Relaxed surfaces of CaZn11 (I41/amd)

Miller indices refer to the conventional cell with roughly a = 10.6 Å, c = 6.8 Å. A slab's termination, or an adsorbate's site, needn't be the most stable one. Unless it was free, the lattice is the bulk crystal's, which may come from another functional.

A (110) slab (8 Ca and 88 Zn atoms), relaxed in r2SCAN:
96
Lattice="6.7294 0 0 0 14.8648 0 0 0 29.8848" pbc="T T F"
Ca 0.841 13.007 7.724
Zn 4.206 13.007 7.725
Zn 5.473 0.467 8.067
Zn 2.938 10.681 8.067
Zn 6.03 2.941 8.409
Zn 2.382 8.207 8.409
Zn 1.182 1.213 8.616
Zn 0.5 9.936 8.616
Zn 3.63 2.311 8.654
Zn 4.782 8.837 8.654
Zn 1.594 3.653 9.202
Zn 0.089 7.495 9.202
Zn 5.125 11.185 9.327
Zn 3.287 14.828 9.327
Zn 6.305 5.034 9.808
Zn 2.106 6.115 9.808
Zn 2.911 12.364 10.067
Zn 5.501 13.65 10.067
Zn 3.845 4.266 10.326
Zn 4.567 6.883 10.326
Zn 0.503 11.692 10.624
Zn 1.18 14.321 10.624
Zn 2.469 1.839 11.22
Zn 5.943 9.31 11.22
Ca 5.831 1.822 11.324
Ca 2.581 9.327 11.324
Zn 1.207 4.276 11.772
Zn 0.475 6.873 11.772
Zn 4.609 11.709 11.88
Zn 3.803 14.305 11.88
Zn 5.493 4.956 12.348
Zn 2.919 6.192 12.348
Zn 2.175 12.379 12.573
Zn 6.237 13.634 12.573
Zn 3.379 3.694 12.967
Zn 5.033 7.455 12.967
Zn 0.014 11.157 13.128
Zn 1.668 14.856 13.128
Zn 1.212 2.488 13.644
Zn 0.47 8.661 13.644
Zn 3.824 1.227 13.703
Zn 4.587 9.922 13.703
Zn 5.517 3.155 14.258
Zn 2.895 7.994 14.258
Zn 6.258 0.571 14.386
Zn 2.154 10.578 14.386
Ca 0.841 5.574 14.852
Zn 4.206 5.574 14.876
Zn 0.841 13.007 15.009
Ca 4.206 13.007 15.033
Zn 2.894 3.146 15.499
Zn 5.518 8.003 15.499
Zn 2.152 0.561 15.627
Zn 6.26 10.587 15.627
Zn 4.577 1.228 16.241
Zn 0.46 2.489 16.181
Zn 1.223 8.659 16.181
Zn 3.835 9.92 16.241
Zn 5.033 3.725 16.757
Zn 3.379 7.424 16.757
Zn 0.014 0.023 16.918
Zn 1.668 11.126 16.918
Zn 2.872 4.946 17.311
Zn 5.539 6.202 17.311
Zn 6.283 12.389 17.537
Zn 2.129 13.625 17.537
Zn 0.438 4.276 18.004
Zn 1.244 6.872 18.004
Zn 3.84 11.708 18.113
Zn 4.572 14.305 18.113
Ca 2.466 1.894 18.56
Ca 5.946 9.254 18.56
Zn 5.834 1.878 18.665
Zn 2.578 9.271 18.665
Zn 4.544 4.26 19.26
Zn 3.867 6.888 19.26
Zn 1.202 11.698 19.559
Zn 0.48 14.315 19.559
Zn 2.137 4.931 19.817
Zn 6.275 6.217 19.817
Zn 5.471 12.466 20.077
Zn 2.941 13.547 20.077
Zn 6.652 3.753 20.558
Zn 1.76 7.396 20.558
Zn 4.958 0.063 20.683
Zn 3.453 11.085 20.683
Zn 0.265 1.405 21.231
Zn 1.417 9.744 21.231
Zn 4.547 2.504 21.269
Zn 3.865 8.645 21.269
Zn 2.665 0.775 21.476
Zn 5.746 10.374 21.476
Zn 2.109 3.249 21.818
Zn 6.303 7.9 21.818
Zn 0.841 5.574 22.159
Ca 4.206 5.574 22.16

A (110) slab (4 Ca and 44 Zn atoms), relaxed in r2SCAN with the first 20 atoms held:
48
Lattice="6.7294 0 0 3.3647 7.4324 0 0 0 29.259" pbc="T T F"
Zn 7.936 4.293 11.852
Zn 7.206 6.855 11.852
Zn 5.523 4.949 12.507
Zn 2.889 6.2 12.507
Zn 1.682 0 13.084
Zn 3.365 3.716 13.084
Zn 3.841 1.232 13.662
Zn 1.206 2.484 13.662
Zn 6.253 0.577 14.317
Zn 5.523 3.139 14.317
Zn 4.206 5.574 14.942
Ca 7.571 5.574 14.942
Zn 2.159 0.577 15.568
Zn 2.889 3.139 15.568
Zn 4.571 1.232 16.223
Zn 7.206 2.484 16.223
Zn 0 0 16.8
Zn 5.047 3.716 16.8
Zn 2.889 4.949 17.378
Zn 5.523 6.2 17.378
Ca 4.206 5.574 7.69
Zn 7.571 5.574 7.714
Zn 5.548 0.567 8.048
Zn 6.228 3.149 8.048
Zn 1.208 1.262 8.629
Zn 3.839 2.454 8.629
Zn 3.346 0.058 9.27
Zn 1.701 3.658 9.27
Zn 6.267 4.941 9.993
Zn 8.874 6.208 9.993
Zn 3.839 4.252 10.568
Zn 4.573 6.897 10.568
Zn 2.524 1.858 11.197
Ca 5.888 1.858 11.255
Zn 7.179 4.282 18.046
Zn 7.962 6.867 18.046
Ca 2.524 1.858 18.51
Zn 5.888 1.858 18.612
Zn 4.565 4.28 19.41
Zn 3.847 6.868 19.41
Zn 8.845 5.009 19.909
Zn 6.296 6.14 19.909
Zn 6.741 3.782 20.661
Zn 8.4 7.367 20.661
Zn 7.062 1.344 21.145
Zn 4.714 2.372 21.145
Zn 2.77 0.649 21.413
Zn 2.277 3.068 21.413

A (210) slab (10 Ca and 110 Zn atoms), relaxed in r2SCAN with the first 34 atoms held:
120
Lattice="6.7294 0 0 0 23.5032 0 0 0 26.7716" pbc="T T F"
Zn 1.206 0.987 11.273
Zn 2.159 12.738 11.273
Zn 3.841 4.463 12.022
Zn 6.253 16.214 12.022
Zn 3.365 0 12.211
Zn 0 11.752 12.211
Zn 0.476 7.289 12.399
Zn 2.889 19.04 12.399
Zn 4.571 10.765 13.148
Zn 5.523 22.517 13.148
Zn 1.206 4.859 13.209
Zn 2.889 6.874 13.228
Zn 2.159 16.61 13.209
Zn 0.476 18.626 13.228
Zn 2.524 2.35 13.386
Ca 5.888 2.35 13.386
Zn 5.047 8.226 13.386
Zn 0.841 14.102 13.386
Ca 4.206 14.102 13.386
Zn 5.047 19.978 13.386
Zn 0.476 9.578 13.544
Zn 2.889 21.329 13.544
Zn 5.523 5.687 13.624
Zn 2.159 11.594 13.562
Zn 4.571 17.439 13.624
Zn 1.206 23.345 13.562
Zn 2.889 9.163 14.372
Zn 0.476 20.915 14.372
Zn 3.365 4.701 14.561
Zn 0 16.452 14.561
Zn 3.841 0.238 14.75
Zn 6.253 11.989 14.75
Zn 1.206 3.714 15.498
Zn 2.159 15.466 15.498
Zn 6.602 2.833 7.74
Zn 2.759 9.742 8.085
Zn 0.677 21.493 8.11
Zn 4.594 1.467 8.407
Zn 0.778 11.516 8.447
Zn 2.214 7.243 8.566
Zn 0.336 9.066 8.557
Zn 5.102 10.602 8.631
Zn 5.594 13.137 8.581
Zn 1.181 18.997 8.586
Zn 3.081 20.857 8.609
Zn 5.082 22.381 8.566
Zn 0.34 0.429 8.693
Zn 2.148 2.286 8.728
Zn 1.033 4.78 8.693
Zn 3.152 12.189 8.703
Ca 4.253 4.73 8.754
Zn 4.602 8.115 8.797
Zn 1.286 14.024 8.809
Ca 5.897 16.487 8.811
Zn 5.498 19.854 8.775
Zn 2.281 16.434 8.865
Zn 2.794 23.292 9.341
Zn 6.654 6.927 9.686
Zn 3.447 18.631 9.681
Zn 3.776 14.395 9.827
Zn 6.175 2.582 10.282
Zn 5.503 0.147 10.846
Zn 3.751 2.123 10.849
Zn 2.128 6.059 10.836
Zn 4.573 11.918 10.887
Zn 6.246 13.922 10.929
Zn 1.226 17.846 10.881
Zn 1.663 3.514 11.059
Ca 2.488 9.425 11.146
Zn 5.8 9.411 11.067
Zn 1.696 15.227 11.142
Zn 4.288 21.17 11.068
Zn 6.267 4.925 11.205
Zn 4.543 6.92 11.156
Zn 3.865 16.6 11.188
Zn 5.525 18.685 11.174
Ca 0.887 21.189 11.153
Ca 0.887 7.015 15.619
Zn 5.525 9.519 15.598
Zn 3.865 11.604 15.584
Zn 1.696 12.977 15.63
Ca 2.488 18.779 15.626
Zn 4.543 21.284 15.616
Zn 6.267 23.278 15.567
Zn 1.663 1.187 15.712
Zn 4.288 7.034 15.703
Zn 5.8 18.793 15.705
Zn 6.246 14.282 15.842
Zn 3.751 2.577 15.923
Zn 5.503 4.554 15.925
Zn 1.226 10.358 15.89
Zn 4.573 16.286 15.884
Zn 2.128 22.145 15.936
Zn 6.175 2.119 16.489
Zn 3.776 13.809 16.945
Zn 3.447 9.573 17.09
Zn 6.654 21.277 17.085
Zn 2.794 4.911 17.43
Zn 2.281 11.769 17.907
Zn 2.148 2.414 18.043
Zn 5.498 8.35 17.997
Ca 5.897 11.717 17.96
Zn 1.286 14.18 17.962
Zn 4.602 20.089 17.974
Ca 4.253 23.474 18.018
Zn 0.34 4.272 18.079
Zn 3.152 16.014 18.069
Zn 5.102 17.602 18.14
Zn 1.033 23.424 18.079
Zn 5.082 5.823 18.206
Zn 3.081 7.347 18.162
Zn 1.181 9.207 18.186
Zn 5.594 15.067 18.19
Zn 0.336 19.138 18.215
Zn 2.214 20.961 18.205
Zn 0.778 16.688 18.325
Zn 4.594 3.234 18.364
Zn 0.677 6.711 18.661
Zn 2.759 18.462 18.687
Zn 6.602 1.868 19.031

A (310) slab (8 Ca and 88 Zn atoms), relaxed in r2SCAN with the first 38 atoms held:
96
Lattice="6.7294 0 0 3.3647 16.6193 0 0 0 29.1596" pbc="T T F"
Zn 4.571 10.789 11.901
Zn 8.888 11.668 12.194
Zn 3.365 0 12.496
Zn 2.889 6.949 12.531
Zn 5.047 8.31 12.496
Zn 7.206 9.67 12.461
Zn 1.206 4.951 12.797
Zn 5.523 5.83 13.09
Zn 2.524 2.493 13.327
Ca 5.888 2.493 13.327
Zn 2.889 9.377 13.34
Zn 6.253 12.228 13.314
Zn 8.888 15.775 13.563
Zn 1.206 0.035 13.856
Zn 6.253 14.656 14.123
Zn 3.365 4.986 14.158
Zn 3.841 11.935 14.193
Zn 8.412 13.295 14.158
Zn 5.523 9.937 14.459
Zn 7.936 10.816 14.752
Zn 3.841 0.594 14.976
Zn 4.206 7.479 14.989
Ca 7.571 7.479 14.989
Zn 3.841 14.363 15.002
Zn 1.206 4.142 15.225
Zn 5.523 5.021 15.518
Zn 1.682 1.662 15.82
Zn 3.841 3.022 15.785
Zn 3.365 9.972 15.82
Zn 6.253 0.301 15.854
Zn 7.936 14.923 16.121
Zn 5.523 15.801 16.414
Zn 2.889 5.58 16.637
Zn 6.253 2.729 16.664
Zn 2.524 12.464 16.651
Ca 5.888 12.464 16.651
Zn 5.523 9.127 16.887
Zn 7.936 10.006 17.18
Zn 6.595 2.269 7.686
Zn 4.589 0.942 8.53
Ca 4.169 4.178 8.479
Zn 7.473 4.422 8.455
Zn 2.13 1.789 8.707
Zn 4.045 14.074 8.716
Zn 3.669 16.583 8.874
Zn 6.717 6.81 9.11
Zn 8.446 15.003 9.068
Zn 6.45 13.486 9.311
Zn 4.553 11.657 9.512
Zn 8.875 12.524 9.626
Zn 6.134 15.996 9.607
Zn 5.826 9.064 10.031
Zn 2.141 5.93 10.112
Ca 2.486 9.168 10.052
Zn 6.16 2.319 10.244
Zn 4.541 6.745 10.406
Zn 6.818 11.416 10.649
Zn 1.66 3.391 10.782
Zn 6.235 4.788 10.822
Zn 3.73 1.938 10.868
Zn 8.879 16.603 11.125
Zn 1.257 0.824 11.305
Zn 3.809 4.438 11.665
Zn 7.218 7.244 11.673
Zn 7.665 14.152 11.685
Ca 4.252 14.17 11.771
Zn 5.042 6.695 17.36
Zn 2.817 7.991 17.426
Zn 7.208 5.35 17.518
Zn 3.347 14.986 17.57
Zn 2.154 3.285 17.816
Zn 4.582 4.134 17.993
Ca 4.242 0.801 18.218
Zn 0.926 0.858 18.325
Zn 3.869 10.501 18.416
Zn 7.908 14.168 18.535
Zn 7.03 7.743 18.619
Zn 5.513 15.026 18.814
Zn 3.864 12.913 19.108
Zn 8.372 11.629 19.179
Zn 6.789 3.555 19.279
Zn 6.296 10.225 19.279
Zn 4.556 8.205 19.534
Zn 2.103 9.116 19.662
Zn 5.577 5.841 19.805
Ca 2.47 5.801 19.868
Zn 6.293 12.724 20.12
Zn 2.149 2.545 20.332
Zn 4.529 3.444 20.478
Zn 6.413 1.683 20.815
Zn 1.642 0.125 20.874
Zn 8.819 13.5 20.886
Zn 6.925 15.129 21.025
Zn 4.51 14.243 21.194
Zn 3.981 1.049 21.324
Zn 9.317 15.925 21.311

A (100) slab (4 Ca and 44 Zn atoms), relaxed in r2SCAN with the first 20 atoms held:
48
Lattice="6.7294 0 0 0 10.511 0 0 0 24.2514" pbc="T T F"
Zn 1.682 2.628 10.138
Zn 5.047 7.883 10.138
Zn 6.253 1.348 10.601
Zn 6.253 3.907 10.601
Zn 0.476 6.604 10.601
Zn 0.476 9.163 10.601
Zn 2.159 0.463 11.486
Zn 2.159 4.792 11.486
Zn 4.571 5.719 11.486
Zn 4.571 10.048 11.486
Zn 0 0 12.765
Zn 0.841 2.628 12.765
Ca 4.206 2.628 12.765
Zn 0 5.255 12.765
Ca 2.524 7.883 12.765
Zn 5.888 7.883 12.765
Zn 2.159 0.463 14.045
Zn 2.159 4.792 14.045
Zn 4.571 5.719 14.045
Zn 4.571 10.048 14.045
Zn 3.365 0 7.425
Zn 3.365 5.255 7.425
Zn 2.639 2.628 7.629
Zn 4.09 7.883 7.629
Ca 5.875 2.628 7.651
Ca 0.854 7.883 7.651
Zn 1.209 0.459 8.679
Zn 1.209 4.797 8.679
Zn 5.52 5.714 8.679
Zn 5.52 10.052 8.679
Zn 3.845 1.328 9.688
Zn 3.845 3.927 9.688
Zn 2.884 6.583 9.688
Zn 2.884 9.183 9.688
Zn 6.205 1.393 14.994
Zn 6.205 3.862 14.994
Zn 0.524 6.649 14.994
Zn 0.524 9.118 14.994
Zn 1.701 2.628 15.408
Zn 5.028 7.883 15.408
Zn 3.737 1.31 16.022
Zn 3.737 3.945 16.022
Zn 2.993 6.566 16.022
Zn 2.993 9.201 16.022
Zn 1.255 0.413 16.628
Zn 1.255 4.843 16.628
Zn 5.475 5.668 16.628
Zn 5.475 10.098 16.628

A (211) slab (6 Ca and 66 Zn atoms), relaxed in r2SCAN with the first 28 atoms held:
72
Lattice="8.1585 0 0 3.9955 11.8238 0 0 0 26.9836" pbc="T T F"
Zn 6.813 2.312 11.428
Zn 11.18 9.14 11.364
Zn 2.707 0.373 11.507
Zn 2.459 4.768 11.766
Ca 8.117 9.416 12.391
Zn 5.054 10.479 12.446
Zn 10.782 11.471 12.405
Zn 5.151 7.878 12.795
Zn 0.694 1.144 12.873
Zn 4.773 1.144 12.873
Zn 2.692 7.056 12.873
Zn 8.391 6.234 12.951
Zn 2.76 2.641 13.341
Zn 8.488 3.633 13.3
Ca 5.425 4.696 13.355
Zn 11.083 9.343 13.98
Zn 6.839 1.915 14.239
Zn 6.729 11.8 14.318
Zn 2.362 4.972 14.382
Zn 6.799 7.321 14.672
Zn 9.491 11.254 14.682
Zn 5.383 9.44 14.8
Zn 9.434 7.625 14.918
Zn 3.967 11.559 14.928
Zn 4.409 2.084 15.217
Zn 4.037 7.08 15.281
Zn 8.09 5.141 15.361
Zn 7.842 9.536 15.62
Zn 6.049 4.372 7.771
Zn 9.617 7.556 7.974
Zn 7.96 5.8 8.501
Ca 2.807 4.633 8.614
Zn 5.444 6.693 8.587
Zn 7.959 3.106 8.818
Zn 5.503 2.205 8.909
Zn 3.533 8.337 8.867
Zn 7.461 8.294 9.005
Zn 3.017 1.372 9.076
Zn 9.575 9.727 9.358
Zn 7.156 10.72 9.409
Ca 4.069 11.736 9.533
Zn 5.643 4.582 10.316
Zn 5.474 8.99 10.345
Zn 5.172 0.191 10.42
Zn 9.507 7.031 10.617
Zn 1.403 2.547 10.71
Zn 4.088 6.558 10.811
Zn 8.139 4.666 10.907
Zn 4.036 2.801 11.037
Zn 6.772 6.819 11.06
Ca 1.377 2.342 16.155
Zn 4 4.392 16.237
Zn 6.433 3.402 16.294
Zn 3.93 0.078 16.629
Zn 6.531 0.852 16.63
Zn 6.147 5.897 16.741
Zn 10.078 6.002 16.833
Zn 5.497 10.866 16.96
Ca 10.79 9.416 17.213
Zn 8.117 7.473 17.291
Zn 5.673 8.358 17.281
Zn 4.048 6.542 18.04
Zn 4.193 2.283 18.137
Zn 8.143 4.638 18.114
Zn 7.736 9.859 18.269
Zn 8.135 0.302 18.591
Zn 2.705 4.354 18.555
Zn 5.359 4.47 18.714
Zn 2.588 0.397 18.82
Zn 6.769 2.411 18.78
Zn 9.377 11.805 18.84
Zn 1.145 2.501 19.197

A (001) slab (8 Ca and 88 Zn atoms), relaxed in r2SCAN with the first 36 atoms held:
96
Lattice="10.511 0 0 0 10.511 0 0 0 28.1138" pbc="T T F"
Zn 2.628 2.628 11.716
Zn 7.883 2.628 11.716
Zn 1.28 0.463 12.192
Zn 9.231 0.463 12.192
Zn 1.28 4.792 12.192
Zn 9.231 4.792 12.192
Zn 5.255 2.628 12.557
Ca 0 7.883 12.557
Zn 3.091 6.604 12.922
Zn 7.42 6.604 12.922
Zn 3.091 9.163 12.922
Zn 7.42 9.163 12.922
Zn 5.255 0 13.398
Zn 5.255 5.255 13.398
Zn 3.091 1.348 13.874
Zn 7.42 1.348 13.874
Zn 3.091 3.907 13.874
Zn 7.42 3.907 13.874
Ca 0 2.628 14.239
Zn 5.255 7.883 14.239
Zn 1.28 5.719 14.604
Zn 9.231 5.719 14.604
Zn 1.28 10.048 14.604
Zn 9.231 10.048 14.604
Zn 2.628 7.883 15.081
Zn 7.883 7.883 15.081
Zn 3.976 5.719 15.557
Zn 6.535 5.719 15.557
Zn 3.976 10.048 15.557
Zn 6.535 10.048 15.557
Ca 5.255 2.628 15.922
Zn 0 7.883 15.922
Zn 2.165 1.348 16.287
Zn 8.346 1.348 16.287
Zn 2.165 3.907 16.287
Zn 8.346 3.907 16.287
Ca 0 2.628 7.729
Zn 1.32 5.763 7.931
Zn 9.191 5.763 7.931
Zn 1.32 10.004 7.931
Zn 9.191 10.004 7.931
Zn 5.255 7.883 7.957
Zn 2.691 7.883 8.225
Zn 7.82 7.883 8.225
Zn 3.977 5.664 8.63
Zn 6.534 5.664 8.63
Zn 3.977 10.102 8.63
Zn 6.534 10.102 8.63
Zn 0 7.883 9.023
Ca 5.255 2.628 9.194
Zn 2.249 1.344 9.456
Zn 8.262 1.344 9.456
Zn 2.249 3.911 9.456
Zn 8.262 3.911 9.456
Zn 0 0.033 10.065
Zn 0 5.223 10.065
Zn 2.185 6.604 10.481
Zn 8.326 6.604 10.481
Zn 2.185 9.162 10.481
Zn 8.326 9.162 10.481
Zn 0 2.628 10.928
Ca 5.255 7.883 10.967
Zn 3.975 0.447 11.2
Zn 6.535 0.447 11.2
Zn 3.975 4.808 11.2
Zn 6.535 4.808 11.2
Zn 0 0.069 16.8
Zn 0 5.187 16.8
Zn 2.131 6.593 17.253
Zn 8.38 6.593 17.253
Zn 2.131 9.174 17.253
Zn 8.38 9.174 17.253
Ca 5.255 7.883 17.662
Zn 0 2.628 17.773
Zn 3.995 0.387 17.947
Zn 6.516 0.387 17.947
Zn 3.995 4.869 17.947
Zn 6.516 4.869 17.947
Zn 2.636 2.628 18.473
Zn 7.875 2.628 18.473
Zn 1.27 0.447 19.07
Zn 9.241 0.447 19.07
Zn 1.27 4.809 19.07
Zn 9.241 4.809 19.07
Zn 5.255 2.628 19.236
Ca 0 7.883 19.318
Zn 2.928 6.647 19.804
Zn 7.583 6.647 19.804
Zn 2.928 9.119 19.804
Zn 7.583 9.119 19.804
Zn 5.255 5.733 20.179
Zn 5.255 10.034 20.179
Zn 3.364 1.166 20.436
Zn 7.147 1.166 20.436
Zn 3.364 4.089 20.436
Zn 7.147 4.089 20.436

A (321) slab (8 Ca and 88 Zn atoms), relaxed in r2SCAN with the first 38 atoms held:
96
Lattice="8.1585 0 0 1.2202 17.0332 0 0 0 25.7999" pbc="T T F"
Ca 2.65 9.327 11.006
Zn 1.192 16.368 10.986
Zn 4.011 4.195 11.224
Zn 5.713 8.28 11.194
Zn 1.998 5.759 11.341
Zn 6.077 5.759 11.341
Zn 2.608 14.275 11.341
Zn 6.441 3.237 11.488
Zn 8.143 7.322 11.458
Ca 1.346 2.19 11.675
Zn 4.024 12.182 11.695
Zn 7.745 9.829 11.945
Zn 6.659 12.535 11.866
Zn 5.067 14.555 12.118
Zn 1.262 12.085 12.344
Zn 6.538 0.783 12.416
Zn 4.064 6.819 12.496
Zn 4.079 0 12.678
Zn 5.315 10.215 12.86
Zn 2.84 16.25 12.94
Zn 8.117 4.948 13.013
Zn 4.312 2.479 13.239
Zn 1.633 7.204 13.411
Zn 2.72 4.499 13.49
Zn 5.355 4.851 13.661
Ca 8.033 14.843 13.681
Zn 1.235 9.711 13.899
Zn 2.937 13.796 13.869
Zn 6.771 2.758 14.016
Zn 3.302 11.275 14.016
Zn 7.381 11.275 14.016
Zn 5.368 12.839 14.133
Zn 3.666 8.753 14.163
Zn 8.187 0.665 14.37
Ca 6.729 7.706 14.35
Zn 2.663 1.017 14.541
Zn 4.97 15.345 14.62
Zn 1.071 3.038 14.793
Zn 3.977 16.407 7.798
Zn 6.748 11.06 7.934
Zn 1.361 10.656 8.049
Zn 2.848 8.576 8.092
Zn 8.375 13.104 8.062
Zn 4.021 10.847 8.245
Zn 4.871 0.298 8.47
Ca 5.467 3.755 8.495
Zn 7.98 15.658 8.515
Zn 0.647 0.311 8.642
Zn 2.808 1.845 8.576
Zn 5.35 8.726 8.56
Zn 0.453 2.777 8.72
Zn 2.233 14.808 8.653
Zn 6.715 6.705 9.012
Ca 5.351 13.758 9.004
Zn 1.286 6.905 9.142
Zn 2.424 4.358 9.163
Zn 7.894 8.971 9.195
Zn 4.018 6.52 9.379
Zn 2.472 12.422 9.535
Zn 6.823 1.265 9.787
Zn 8.097 4.819 10.008
Zn 8.22 11.451 10.112
Zn 5.627 10.696 10.304
Zn 3.943 16.541 10.496
Zn 8.325 13.986 10.568
Zn 4.397 1.676 10.665
Zn 6.701 16.032 10.772
Zn 5.438 0.513 14.858
Zn 3.76 6.317 15.052
Zn 1.27 12.325 15.098
Zn 1.147 5.559 15.243
Zn 5.382 10.463 15.537
Zn 2.574 15.762 15.565
Zn 6.914 4.603 15.833
Zn 1.509 7.999 15.991
Zn 7 12.829 16.142
Zn 8.074 9.972 16.244
Ca 4.036 3.272 16.335
Zn 2.554 10.351 16.431
Zn 7.169 2.231 16.698
Zn 6.624 15.284 16.678
Zn 8.783 16.73 16.744
Zn 1.418 1.366 16.826
Zn 3.903 8.2 16.824
Zn 9.038 14.276 16.838
Zn 4.547 16.776 16.829
Ca 3.923 13.245 16.969
Zn 5.368 6.191 17.09
Zn 7.949 6.531 17.212
Zn 1.018 3.925 17.299
Zn 2.602 5.918 17.429
Zn 6.339 8.566 17.503
Zn 5.429 0.654 17.558
Zn 0.958 11.927 17.643
Zn 6.678 11.156 18.029
Zn 4.437 10.304 18.071

A (312) slab (10 Ca and 110 Zn atoms), relaxed in r2SCAN with the first 38 atoms held:
120
Lattice="8.1585 0 0 2.6079 19.2689 0 0 0 26.723" pbc="T T F"
Zn 6.441 3.439 11.323
Zn 9.491 11.436 11.304
Zn 2.676 13.959 11.367
Zn 4.011 4.419 11.482
Zn 3.967 11.685 11.606
Zn 7.842 9.565 11.88
Zn 6.358 16.925 12.119
Zn 1.998 5.792 12.239
Zn 6.077 5.792 12.239
Zn 8.404 13.929 12.359
Zn 4.312 2.02 12.599
Zn 2.636 19.169 12.872
Zn 8.143 7.166 12.997
Zn 3.927 16.895 13.112
Zn 2.663 0.149 13.174
Zn 5.713 8.146 13.156
Zn 5.616 10.764 13.333
Zn 6.771 1.95 13.422
Zn 8.117 4.359 13.422
Ca 2.65 9.176 13.422
Zn 8.075 11.585 13.422
Ca 5.341 13.994 13.422
Zn 8.033 18.811 13.422
Zn 2.375 12.406 13.51
Zn 2.72 3.752 13.669
Zn 4.064 6.275 13.731
Zn 2.278 15.024 13.687
Zn 8.006 16.004 13.846
Zn 5.355 4.001 13.971
Zn 1.071 1.881 14.244
Zn 7.745 9.241 14.484
Zn 5.993 17.377 14.604
Zn 10.073 17.377 14.604
Zn 1.633 6.244 14.724
Zn 8.307 13.605 14.963
Zn 4.024 11.485 15.237
Zn 3.98 18.75 15.361
Zn 5.315 9.211 15.476
Zn 4.521 1.961 7.55
Zn 3.295 9.952 7.845
Zn 1.066 1.914 7.925
Zn 2.85 3.575 8.134
Zn 9.616 17.192 8.116
Zn 5.398 15.23 8.205
Zn 8.031 15.314 8.343
Zn 8.469 4.254 8.409
Zn 6.755 13.086 8.409
Zn 2.668 7.645 8.512
Zn 8.381 6.752 8.562
Zn 3.971 17.235 8.599
Zn 2.786 0.298 8.729
Ca 5.471 5.233 8.718
Zn 5.161 8.485 8.694
Ca 8.208 10.047 8.729
Zn 6.849 2.299 8.831
Zn 2.669 14.919 8.772
Zn 8.149 19.241 8.754
Zn 5.258 11.142 8.854
Zn 8.128 0 9.093
Zn 2.714 12.072 9.058
Zn 6.571 17.262 9.23
Zn 2.368 5.418 9.688
Zn 8.87 13.406 9.737
Zn 4.691 13.461 9.915
Zn 4.411 2.372 10.037
Zn 6.78 7.587 10.412
Zn 2.909 9.652 10.399
Zn 6.788 14.864 10.653
Zn 8.104 5.312 10.773
Zn 1.254 7.803 10.772
Zn 4.351 15.82 10.837
Zn 4.215 18.416 10.947
Zn 4.019 7.229 10.984
Zn 5.38 9.635 11.036
Zn 6.778 12.059 11.049
Zn 6.724 19.235 11.009
Zn 6.577 0.822 11.089
Ca 1.371 2.387 11.093
Ca 9.401 16.864 11.109
Zn 7.103 0.462 15.526
Zn 6.663 11.695 15.56
Ca 4.067 1.513 15.684
Zn 6.917 3.065 15.725
Ca 6.741 6.331 15.696
Zn 1.194 3.974 15.792
Zn 9.378 11.1 15.8
Zn 2.614 13.529 15.825
Zn 3.793 4.75 15.87
Zn 3.987 15.953 15.874
Zn 3.645 7.311 16.046
Zn 8.044 17.835 16.029
Zn 6.736 15.375 16.067
Zn 1.195 8.274 16.197
Zn 5.099 13.521 16.444
Zn 9.36 15.567 16.445
Zn 3.307 9.68 16.946
Zn 0.893 1.61 16.983
Zn 7.263 9.724 17.111
Zn 5.637 17.837 17.225
Zn 5.315 3.73 17.814
Zn 1.346 5.766 17.828
Zn 5.271 11.096 17.788
Zn 6.636 1.527 17.902
Zn 2.659 3.47 17.906
Zn 7.926 3.792 18.019
Zn 2.733 12.003 18.019
Zn 5.321 8.138 18.058
Ca 7.942 13.108 18.115
Ca 2.516 17.907 18.065
Zn 2.804 14.672 18.179
Zn 2.912 0.917 18.303
Zn 3.979 5.815 18.282
Zn 5.294 15.557 18.307
Zn 7.757 16.415 18.282
Zn 9.385 10.039 18.423
Zn 7.737 18.934 18.368
Zn 8.064 7.797 18.478
Zn 2.563 7.862 18.589
Zn 6.518 5.842 18.723
Zn 4.698 13.234 18.984
